Relaxed structures from a DFT study of interstitial H near the interface of amorphous HfO2 on amorphous InGaZnO4

They can include metastable forms and reference structures, such as a clean host or a free molecule. Learned potentials proposed many of the starting structures, and made any amorphous part.

A periodic cell (Ga20HHf40In20O160Zn20, charge -1), relaxed in r2SCAN:
261
Lattice="11 0 0 0 11 0 0 0 26.3517" pbc="T T T"
O 7.825 1.048 0.056
O 6.018 8.394 0.11
In 1.702 9.313 0.228
O 5.143 0.087 0.448
O 4.345 5.714 0.437
Ga 0.843 4.346 0.72
O 3.414 8.269 0.671
In 9.483 2.185 0.89
O 10.336 5.591 0.883
Zn 5.215 2.025 1.007
O 0.205 7.956 1.11
O 7.583 9.787 1.536
Zn 6.964 7.537 1.622
O 7.157 5.452 1.718
In 4.816 9.579 1.822
O 0.726 10.299 1.83
In 1.851 1.053 1.907
In 9.671 9.599 1.858
O 0.727 2.858 1.983
O 1.82 5.377 1.979
Zn 7.256 0.613 2.082
O 3.632 2.161 2.186
In 3.626 6.605 2.227
O 6.615 2.442 2.343
Ga 8.972 5.531 2.257
O 8.787 7.486 2.285
Ga 0.642 6.783 2.476
O 9.261 0.835 2.605
O 9.201 3.672 2.658
O 5.34 7.77 2.796
O 3.176 10.456 2.826
Zn 2.932 3.778 2.905
Zn 6.183 4.223 2.943
O 1.972 7.84 3.132
O 5.816 10.884 3.388
O 4.481 4.894 3.457
O 10.441 5.948 3.637
Ga 1.587 9.628 3.579
Zn 4.196 0.949 3.717
In 0.091 3.863 3.799
Zn 8.121 2.483 3.869
O 10.336 9.321 3.919
O 1.21 0.64 4.078
O 7.662 6.035 4.519
In 9.123 7.641 4.52
In 10.181 0.405 4.6
O 1.983 4.022 4.588
In 5.777 7.247 4.781
Ga 6.825 10.428 4.832
O 3.655 6.838 4.948
O 6.729 3.347 5.006
O 7.298 8.706 4.956
O 8.143 0.757 5.175
O 10.188 2.646 5.196
O 3.723 1.758 5.389
O 2.046 9.451 5.434
In 3.655 4.825 5.554
Ga 7.26 4.869 5.891
In 2.001 0.658 6.088
Zn 5.408 2.207 6.073
Ga 2.985 8.03 6.129
O 5.967 0.134 6.317
O 5.651 5.68 6.341
O 9.942 7.554 6.459
O 10.967 10.798 6.509
O 4.76 8.5 6.685
Zn 0.382 8.854 6.781
Ga 10.639 3.082 6.94
Ga 7.76 1.028 7.061
O 0.106 4.804 7.346
O 8.348 4.945 7.38
O 1.834 7.481 7.439
Ga 4.873 10.174 7.438
O 1.001 1.962 7.619
O 3.302 4.528 7.581
Ga 9.792 6.124 7.56
O 6.481 2.288 7.684
O 3.133 10.741 7.688
O 9.193 2.214 7.772
Zn 5.609 7.047 7.756
O 8.488 10.592 7.947
Zn 1.75 5.636 8.081
In 10.372 0.444 8.486
O 7.24 7.399 8.709
In 7.801 3.536 8.932
O 0.585 9.559 8.858
O 5.708 10.44 9.043
Zn 2.046 2.3 9.156
Ga 2.365 10.024 9.227
Ga 4.224 4.565 9.258
O 4.526 6.511 9.277
O 10.348 6.635 9.3
Zn 5.529 1.461 9.401
In 7.687 9.296 9.374
O 3.95 2.681 9.531
O 6.09 4.548 9.968
O 3.603 8.94 10.045
O 2.435 5.389 10.089
Ga 10.98 8.271 10.064
O 2.177 0.474 10.293
O 7.133 2.092 10.311
O 10.046 0.979 10.481
O 9.167 3.963 10.491
In 6.383 6.611 10.534
Ga 3.175 7.14 10.534
O 9.396 8.908 10.708
Ga 9.708 5.686 10.775
Ga 5.013 9.877 10.843
O 1.375 2.741 10.961
O 1.444 7.847 11.111
O 6.443 8.715 11.156
In 8.136 0.498 11.288
O 5.119 0.664 11.334
Zn 0.631 0.574 11.523
In 3.411 1.819 11.557
Ga 1.752 4.401 11.614
O 8.229 6.375 11.618
Zn 6.688 3.26 11.774
O 0.074 5.225 11.917
O 4.525 6.821 11.96
O 3.579 3.925 12.05
In 9.846 3.089 12.316
In 8.652 8.397 12.631
O 0.507 9.983 12.661
O 7.964 2.075 12.882
Ga 4.456 5.239 12.888
O 4.436 9.695 12.875
Ga 1.078 8.283 12.99
H 4.914 10.538 12.963
O 6.174 4.504 13.135
O 10.907 1.57 13.23
O 8.3 10.465 13.163
O 2.832 1.008 13.404
O 10.446 7.452 13.414
Zn 5.533 8.135 13.376
O 2.046 6.704 13.534
O 1.366 3.942 13.562
Zn 7.812 5.709 13.613
O 7.24 7.54 13.831
O 9.45 4.511 13.922
Zn 10.324 10.737 13.922
Hf 0.258 5.636 14.106
Zn 3.089 10.292 14.318
Hf 1.541 2.153 14.424
Hf 7.638 0.933 14.687
O 4.234 5.459 14.721
O 1.853 8.836 14.844
O 5.809 2.242 15.083
O 4.684 8.149 15.195
Hf 5.676 4.21 15.376
Hf 2.983 7.062 15.35
O 9.221 10.934 15.498
O 0.893 0.324 15.641
O 7.352 5.172 15.587
O 6.322 10.81 15.733
O 8.623 2.359 15.766
O 3.025 2.631 15.83
O 0.282 2.849 15.889
O 1.661 5.531 15.898
O 10.215 5.995 15.862
O 3.763 10.592 16.137
Hf 9.146 4.301 16.169
Hf 4.617 1.311 16.512
Hf 10.236 1.242 16.682
Hf 5.66 9.118 16.693
Hf 1.138 9.634 16.797
O 7.352 8.103 16.969
O 2.27 7.795 17.177
O 10.663 8.198 17.167
O 5.405 4.292 17.325
Hf 1.801 3.389 17.406
Hf 0.528 6.359 17.452
O 10.825 4.296 17.652
O 4.919 7.393 17.829
O 8.25 4.676 17.933
O 10.451 10.569 17.892
O 5.845 1.472 18.065
Hf 6.637 6.159 18.13
Hf 8.915 8.764 18.153
O 9.317 1.983 18.349
O 3.456 2.328 18.283
O 2.236 10.225 18.306
O 1.016 1.868 18.405
O 2.055 5.149 18.577
O 5.089 9.874 18.584
O 7.918 10.435 18.636
Hf 3.476 8.485 19.013
Hf 5.19 3.243 19.164
O 8.024 7.194 19.202
Hf 9.738 3.82 19.308
O 10.521 6.098 19.322
Hf 2.507 0.838 19.627
Hf 9.56 0.439 19.675
O 5.742 5.348 19.686
O 1.593 7.777 19.719
Hf 6.236 0.219 19.782
O 9.894 8.861 20.003
O 6.803 2.547 20.179
O 4.511 1.269 20.368
Hf 1.321 5.762 20.387
O 8.549 4.815 20.539
O 0.435 0.186 20.581
O 2.922 9.945 20.607
O 0.384 3.999 20.676
O 4.199 7.606 20.667
O 9.601 2.238 20.81
O 4.123 3.833 20.793
Hf 9.198 6.725 20.904
O 8.025 0.196 20.988
Hf 0.715 9.131 21.049
O 2.21 1.993 21.322
O 5.923 9.903 21.471
Hf 4.617 5.725 21.596
Hf 7.509 3.542 21.764
O 0.099 7.003 21.767
Hf 0.327 2.233 21.867
O 7.843 7.826 21.877
O 2.492 5.927 21.993
Hf 4.069 2.328 22.305
O 6.456 5.201 22.28
Hf 4.109 9.221 22.253
Hf 7.836 9.777 22.428
O 2.013 8.687 22.599
O 10.024 9.554 22.565
O 3.968 0.221 22.829
O 6.098 2.423 22.872
O 8.897 5.618 22.872
O 5.034 7.381 23.096
O 4.094 4.287 23.211
O 8.639 2.893 23.32
O 0.564 0.808 23.439
O 0.346 3.396 23.507
Hf 1.474 6.96 23.462
Hf 7.199 6.709 23.563
O 8.468 0.089 24.033
O 7.206 8.741 24.137
O 3.201 2.113 24.271
Hf 9.632 4.424 24.379
Hf 10.354 10.415 24.381
O 6.074 0.293 24.545
O 3.902 9.264 24.508
Hf 7.222 2.009 24.611
O 0.041 6.022 24.61
O 2.904 6.342 24.706
Hf 4.073 0.243 24.86
O 5.843 5.82 24.884
O 0.563 8.623 24.884
Hf 1.153 2.062 24.993
Hf 3.966 4.35 25.178
O 8.438 6.329 25.274
Hf 4.539 7.418 25.324
O 5.518 3.035 25.707
O 8.192 3.603 25.673
Hf 7.223 10.024 25.796
O 10.741 0.811 25.906
O 10.71 3.345 25.922
Hf 10.107 7.272 25.89
O 9.26 9.248 25.92
O 2.221 3.689 25.998
O 2.333 0.392 26.098
Zn 6.837 4.881 26.267

A periodic cell (Ga20HHf40In20O160Zn20, charge -1), relaxed in r2SCAN:
261
Lattice="11 0 0 0 11 0 0 0 26.3517" pbc="T T T"
O 7.867 1.044 0.047
O 6.048 8.386 0.094
In 1.718 9.304 0.242
O 4.37 5.695 0.418
O 5.165 0.077 0.457
Ga 0.851 4.332 0.717
O 3.436 8.256 0.657
In 9.523 2.158 0.9
O 10.348 5.579 0.862
Zn 5.222 2.02 1
O 0.217 7.94 1.118
O 7.6 9.786 1.528
Zn 6.965 7.494 1.597
O 7.166 5.425 1.697
In 4.835 9.564 1.825
O 0.727 10.286 1.834
In 1.858 1.039 1.913
In 9.678 9.563 1.861
O 0.721 2.833 1.972
O 1.829 5.36 1.98
Zn 7.255 0.595 2.094
O 3.638 2.155 2.188
Ga 8.984 5.516 2.232
In 3.637 6.587 2.194
O 6.615 2.422 2.336
O 8.78 7.467 2.282
Ga 0.659 6.772 2.49
O 9.251 0.839 2.634
O 9.215 3.662 2.633
O 5.347 7.748 2.78
O 3.181 10.439 2.816
Zn 2.957 3.772 2.927
Zn 6.193 4.207 2.946
O 1.997 7.825 3.136
O 5.823 10.855 3.419
O 4.495 4.914 3.46
O 10.445 5.936 3.631
Ga 1.6 9.611 3.588
Zn 4.202 0.927 3.709
Zn 8.149 2.457 3.846
In 0.092 3.846 3.793
O 10.333 9.289 3.921
O 1.203 0.613 4.082
O 7.657 6.001 4.515
In 9.109 7.615 4.522
In 10.169 0.374 4.599
O 1.982 4.009 4.596
In 5.774 7.186 4.757
Ga 6.79 10.388 4.89
O 6.754 3.317 4.975
O 3.666 6.836 5.016
O 7.271 8.663 4.997
O 8.131 0.705 5.209
O 10.171 2.635 5.193
O 3.717 1.722 5.382
O 2.046 9.441 5.453
In 3.644 4.807 5.587
Ga 7.266 4.83 5.888
Zn 5.406 2.217 6.007
In 1.991 0.64 6.089
Ga 2.994 8.039 6.184
O 5.644 5.616 6.344
O 5.964 0.107 6.404
O 9.911 7.548 6.476
O 10.927 10.763 6.51
O 4.739 8.518 6.793
Zn 0.373 8.829 6.78
Ga 10.62 3.084 6.935
Ga 7.737 1.035 7.06
O 0.077 4.797 7.404
O 8.337 4.923 7.39
O 1.807 7.475 7.46
Ga 4.84 10.186 7.549
O 0.977 1.945 7.615
O 6.466 2.345 7.639
O 3.259 4.473 7.626
Ga 9.761 6.124 7.585
Zn 5.578 6.992 7.736
O 3.1 10.775 7.732
O 9.175 2.208 7.776
Zn 1.731 5.632 8.096
O 8.407 10.648 8.08
In 10.364 0.432 8.464
O 7.213 7.311 8.705
In 7.794 3.516 8.937
O 0.563 9.579 8.878
Zn 2.013 2.316 9.146
Zn 5.493 1.538 9.227
O 5.602 10.557 9.209
Ga 4.192 4.566 9.285
O 4.511 6.475 9.272
O 10.271 6.665 9.339
In 7.608 9.22 9.309
Ga 2.34 10.025 9.264
O 3.939 2.659 9.595
O 6.068 4.5 10.028
O 3.608 8.91 9.986
O 2.404 5.402 10.122
Ga 10.91 8.318 10.083
O 7.058 1.992 10.279
O 2.203 0.469 10.361
O 10.045 0.978 10.448
Ga 3.146 7.146 10.541
O 9.008 3.969 10.607
In 6.339 6.601 10.558
O 9.3 9.01 10.658
Ga 9.628 5.694 10.792
O 1.349 2.781 10.941
Ga 4.928 9.821 11
O 1.401 7.891 11.1
O 6.479 8.769 11.094
In 8.203 0.606 11.317
Zn 0.611 0.593 11.543
In 3.347 1.9 11.571
Ga 1.695 4.439 11.648
O 5.155 0.692 11.713
Zn 6.718 3.333 11.72
O 8.183 6.428 11.65
O 10.995 5.222 11.928
O 4.54 6.788 11.911
O 3.499 3.956 12.139
In 9.835 3.181 12.431
H 4.996 0.364 12.617
In 8.6 8.435 12.6
O 0.329 9.959 12.599
O 4.283 9.512 12.755
O 7.912 2.138 12.882
Ga 4.464 5.255 12.901
Ga 1.056 8.313 12.977
O 8.114 10.501 13.073
O 10.819 1.557 13.218
O 6.178 4.527 13.162
O 2.743 1.043 13.368
O 10.402 7.479 13.408
Zn 5.503 8.242 13.433
O 2.016 6.684 13.475
O 1.213 3.918 13.596
Zn 7.764 5.778 13.701
O 7.198 7.612 13.854
Zn 10.258 10.728 13.94
O 9.394 4.574 13.99
Hf 0.222 5.699 14.138
Zn 3.237 10.279 14.176
Hf 1.458 2.125 14.463
Hf 7.466 0.958 14.643
O 4.253 5.504 14.737
O 1.858 8.85 14.755
O 5.681 2.245 15.061
Hf 2.986 7.111 15.288
O 4.69 8.218 15.275
Hf 5.673 4.222 15.394
O 9.013 10.883 15.429
O 0.715 0.321 15.541
O 8.474 2.354 15.725
O 7.343 5.196 15.675
O 6.115 10.822 15.71
O 2.911 2.626 15.852
O 0.136 2.806 15.934
O 1.644 5.626 15.853
O 10.195 6.012 15.917
O 3.393 10.709 16.078
Hf 9.185 4.268 16.197
Hf 4.531 1.266 16.517
Hf 10.053 1.167 16.594
Hf 5.812 9.035 16.744
Hf 1.294 9.723 16.726
O 7.496 8.062 16.919
O 2.387 7.842 17.146
O 10.792 8.254 17.132
O 5.383 4.257 17.331
Hf 1.769 3.357 17.471
Hf 0.588 6.405 17.455
O 10.874 4.331 17.661
O 10.485 10.596 17.836
O 5.064 7.386 17.873
O 5.847 1.454 18.036
O 8.295 4.61 17.961
Hf 6.73 6.099 18.136
Hf 9.024 8.753 18.132
O 9.328 1.976 18.309
O 3.467 2.276 18.269
O 2.25 10.252 18.351
O 5.108 9.895 18.521
O 1.023 1.958 18.62
O 2.104 5.143 18.562
O 7.959 10.405 18.568
Hf 3.536 8.489 19.006
Hf 5.213 3.206 19.152
O 8.103 7.177 19.185
Hf 9.812 3.778 19.308
O 10.574 6.122 19.32
Hf 9.652 0.416 19.648
Hf 6.299 0.234 19.748
Hf 2.548 0.836 19.674
O 5.825 5.289 19.686
O 1.65 7.766 19.688
O 9.963 8.919 19.973
O 6.838 2.497 20.161
O 4.551 1.26 20.369
Hf 1.373 5.761 20.38
O 8.616 4.776 20.537
O 0.501 0.162 20.604
O 4.254 7.581 20.645
O 2.989 9.917 20.61
O 0.417 4.023 20.713
O 9.675 2.201 20.772
O 4.155 3.819 20.784
O 8.092 0.166 20.93
Hf 9.245 6.687 20.908
Hf 0.778 9.116 21.038
O 2.257 1.989 21.372
O 5.972 9.908 21.439
Hf 4.664 5.709 21.585
Hf 7.53 3.527 21.741
O 0.148 7.014 21.751
Hf 0.369 2.232 21.877
O 7.889 7.818 21.851
O 2.539 5.927 21.986
Hf 4.113 2.322 22.317
O 6.503 5.191 22.275
Hf 4.169 9.215 22.251
Hf 7.889 9.767 22.396
O 2.066 8.681 22.598
O 10.063 9.542 22.561
O 4.014 0.214 22.833
O 6.146 2.41 22.866
O 8.947 5.631 22.855
O 5.077 7.371 23.08
O 4.138 4.278 23.203
O 8.695 2.887 23.27
O 0.595 0.803 23.443
O 0.392 3.392 23.514
Hf 1.514 6.957 23.457
Hf 7.24 6.711 23.557
O 8.502 0.1 24.007
O 7.243 8.75 24.11
O 3.245 2.11 24.285
Hf 9.668 4.419 24.36
Hf 10.384 10.406 24.375
O 3.954 9.253 24.497
O 6.104 0.297 24.558
Hf 7.288 1.99 24.587
O 0.081 6.013 24.599
O 2.94 6.328 24.693
Hf 4.105 0.229 24.866
O 5.885 5.824 24.875
O 0.598 8.616 24.882
Hf 1.182 2.05 25
Hf 3.98 4.334 25.171
O 8.476 6.338 25.25
Hf 4.574 7.405 25.31
O 8.209 3.607 25.616
O 5.547 3.046 25.715
Hf 7.252 10.018 25.789
O 10.774 0.794 25.908
O 10.723 3.327 25.913
Hf 10.14 7.263 25.876
O 9.286 9.242 25.907
O 2.236 3.682 25.997
O 2.361 0.376 26.098
Zn 6.819 4.82 26.26

A periodic cell (Ga20HHf40In20O160Zn20, charge +1), relaxed in r2SCAN:
261
Lattice="11 0 0 0 11 0 0 0 26.3517" pbc="T T T"
O 7.87 1.045 0.059
O 6.049 8.405 0.108
In 1.721 9.322 0.233
O 4.381 5.712 0.438
O 5.177 0.095 0.467
Ga 0.881 4.345 0.717
O 3.434 8.273 0.669
In 9.529 2.175 0.879
O 10.39 5.611 0.896
Zn 5.227 2.032 0.989
O 0.207 7.975 1.121
O 7.63 9.782 1.537
Zn 6.98 7.516 1.597
O 7.187 5.444 1.679
In 4.838 9.574 1.818
In 1.886 1.053 1.901
In 9.698 9.568 1.859
O 0.743 10.307 1.853
O 0.759 2.853 1.987
O 1.846 5.37 1.998
Zn 7.261 0.607 2.056
O 3.66 2.166 2.202
Ga 8.998 5.525 2.235
In 3.636 6.612 2.198
O 8.786 7.467 2.317
O 6.614 2.438 2.353
Ga 0.65 6.779 2.473
O 9.246 0.886 2.65
O 9.228 3.68 2.638
O 5.356 7.756 2.788
O 3.202 10.455 2.835
Zn 2.952 3.787 2.904
Zn 6.173 4.231 2.853
O 1.984 7.835 3.138
O 5.848 10.871 3.398
O 4.512 4.899 3.476
Ga 1.616 9.626 3.575
Zn 4.231 0.948 3.711
O 10.463 5.945 3.652
Zn 8.136 2.467 3.82
In 0.106 3.859 3.785
O 10.325 9.31 3.934
O 1.226 0.632 4.096
O 7.662 5.994 4.533
In 9.119 7.616 4.519
In 10.192 0.4 4.585
O 1.997 3.996 4.602
In 5.785 7.177 4.75
Ga 6.841 10.383 4.836
O 3.67 6.825 4.974
O 7.28 8.653 5.007
O 6.793 3.256 5.051
O 8.173 0.675 5.232
O 10.201 2.654 5.195
O 3.744 1.733 5.403
O 2.059 9.447 5.446
In 3.648 4.808 5.562
Ga 7.267 4.812 5.885
Zn 5.441 2.171 6.049
In 2.015 0.645 6.086
Ga 2.988 8.02 6.136
O 5.98 0.094 6.332
O 5.639 5.595 6.332
O 9.909 7.545 6.484
O 10.959 10.771 6.503
O 4.742 8.469 6.747
Zn 0.38 8.829 6.754
Ga 10.632 3.084 6.933
Ga 7.743 0.994 7.071
O 0.072 4.792 7.44
O 8.344 4.899 7.387
O 1.817 7.475 7.435
Ga 4.866 10.156 7.447
O 0.995 1.952 7.609
O 3.282 4.543 7.602
Ga 9.753 6.119 7.585
O 6.459 2.25 7.71
Zn 5.545 6.952 7.733
O 3.14 10.745 7.719
O 9.191 2.185 7.758
Zn 1.732 5.644 8.089
O 8.454 10.623 8.086
In 10.398 0.429 8.442
O 7.211 7.242 8.665
O 0.575 9.565 8.849
In 7.807 3.478 8.916
O 5.745 10.399 9.039
Zn 2.011 2.315 9.159
In 7.62 9.151 9.216
Ga 2.348 10.024 9.247
Ga 4.193 4.553 9.278
O 4.52 6.48 9.316
O 10.248 6.698 9.332
Zn 5.508 1.456 9.406
O 3.923 2.69 9.548
O 6.088 4.486 9.998
O 2.402 5.416 10.124
Ga 10.891 8.348 10.072
O 3.587 8.939 10.072
O 2.14 0.488 10.289
O 7.176 1.977 10.283
O 10.083 0.96 10.417
In 6.352 6.583 10.55
O 9.012 3.985 10.586
Ga 3.136 7.149 10.556
O 9.272 9.057 10.617
Ga 9.635 5.703 10.781
Ga 5.014 9.879 10.841
O 1.347 2.778 10.951
O 6.487 8.748 11.04
O 1.376 7.895 11.083
O 5.06 0.676 11.271
In 8.304 0.646 11.361
Zn 0.636 0.609 11.552
In 3.379 1.847 11.557
Ga 1.71 4.43 11.648
O 8.19 6.454 11.617
Zn 6.783 3.347 11.704
O 10.999 5.219 11.909
O 4.532 6.841 11.969
O 3.518 3.939 12.11
In 9.884 3.215 12.422
In 8.58 8.469 12.573
O 0.264 9.937 12.551
O 7.962 2.17 12.884
Ga 4.468 5.238 12.889
O 4.518 9.709 12.858
Ga 1.013 8.298 12.961
H 5.083 10.485 13.009
O 7.926 10.497 13.002
O 6.194 4.548 13.116
O 10.826 1.558 13.19
O 2.685 0.997 13.333
O 10.368 7.472 13.379
Zn 5.501 8.109 13.444
O 2 6.687 13.452
O 1.215 3.928 13.577
Zn 7.789 5.774 13.703
O 7.236 7.602 13.846
O 9.403 4.575 13.976
Zn 10.385 10.727 14.001
Hf 0.208 5.703 14.139
Zn 3.132 10.317 14.243
Hf 1.467 2.147 14.46
Hf 7.458 0.965 14.621
O 4.25 5.501 14.717
O 1.851 8.859 14.703
O 5.683 2.25 15.046
O 4.671 8.211 15.229
Hf 2.969 7.1 15.276
Hf 5.668 4.222 15.397
O 9.029 10.894 15.352
O 0.728 0.308 15.523
O 7.343 5.187 15.65
O 8.463 2.351 15.728
O 6.116 10.82 15.689
O 2.917 2.622 15.834
O 1.629 5.624 15.832
O 0.137 2.792 15.914
O 10.182 6.011 15.909
O 3.412 10.696 16.118
Hf 9.171 4.267 16.203
Hf 4.548 1.268 16.523
Hf 10.04 1.172 16.582
Hf 5.785 9.037 16.733
Hf 1.265 9.712 16.763
O 7.469 8.07 16.923
O 2.362 7.849 17.116
O 10.773 8.243 17.135
O 5.381 4.258 17.324
Hf 1.773 3.351 17.473
Hf 0.575 6.394 17.456
O 10.868 4.322 17.646
O 5.036 7.384 17.847
O 10.485 10.597 17.81
O 5.857 1.457 18.03
O 8.284 4.623 17.957
Hf 6.721 6.11 18.145
Hf 9.007 8.75 18.139
O 9.335 1.98 18.296
O 3.472 2.275 18.259
O 2.225 10.241 18.368
O 2.097 5.141 18.549
O 5.11 9.895 18.513
O 1.029 1.953 18.615
O 7.966 10.416 18.561
Hf 3.537 8.486 19.015
Hf 5.214 3.206 19.155
O 8.096 7.181 19.191
Hf 9.815 3.783 19.311
O 10.572 6.113 19.317
Hf 9.656 0.418 19.644
Hf 2.556 0.836 19.679
O 5.821 5.293 19.686
O 1.653 7.761 19.678
Hf 6.305 0.234 19.75
O 9.967 8.93 19.965
O 6.84 2.497 20.158
O 4.556 1.265 20.363
Hf 1.377 5.76 20.379
O 8.619 4.779 20.541
O 0.505 0.165 20.605
O 4.262 7.583 20.644
O 3.001 9.919 20.608
O 0.422 4.02 20.709
O 9.68 2.201 20.763
O 4.16 3.821 20.787
O 8.101 0.167 20.926
Hf 9.248 6.689 20.915
Hf 0.781 9.118 21.035
O 2.263 1.989 21.37
O 5.978 9.914 21.437
Hf 4.668 5.711 21.591
Hf 7.526 3.528 21.737
O 0.156 7.015 21.744
Hf 0.374 2.227 21.871
O 7.893 7.824 21.853
O 2.544 5.926 21.986
Hf 4.118 2.326 22.32
O 6.51 5.196 22.277
Hf 4.175 9.22 22.253
Hf 7.893 9.773 22.396
O 2.072 8.682 22.593
O 10.068 9.546 22.562
O 4.024 0.217 22.834
O 6.15 2.409 22.871
O 8.958 5.647 22.862
O 5.082 7.38 23.085
O 4.147 4.282 23.209
O 8.697 2.897 23.265
O 0.607 0.808 23.447
O 0.397 3.392 23.512
Hf 1.527 6.959 23.454
Hf 7.245 6.717 23.556
O 8.509 0.109 24.011
O 7.252 8.752 24.116
O 3.252 2.111 24.288
Hf 9.688 4.417 24.346
Hf 10.394 10.415 24.369
O 3.952 9.26 24.506
O 6.114 0.295 24.563
Hf 7.296 1.989 24.582
O 0.092 6.017 24.601
O 2.95 6.336 24.702
Hf 4.116 0.236 24.865
O 5.887 5.832 24.88
O 0.608 8.625 24.881
Hf 1.197 2.063 24.998
Hf 4.005 4.347 25.177
O 8.483 6.335 25.268
Hf 4.578 7.417 25.314
O 8.246 3.59 25.629
O 5.57 3.056 25.716
Hf 7.268 10.018 25.787
O 10.783 0.811 25.914
O 10.75 3.353 25.922
Hf 10.151 7.271 25.867
O 9.297 9.248 25.905
O 2.266 3.684 26.011
O 2.373 0.386 26.112
Zn 6.878 4.846 26.228
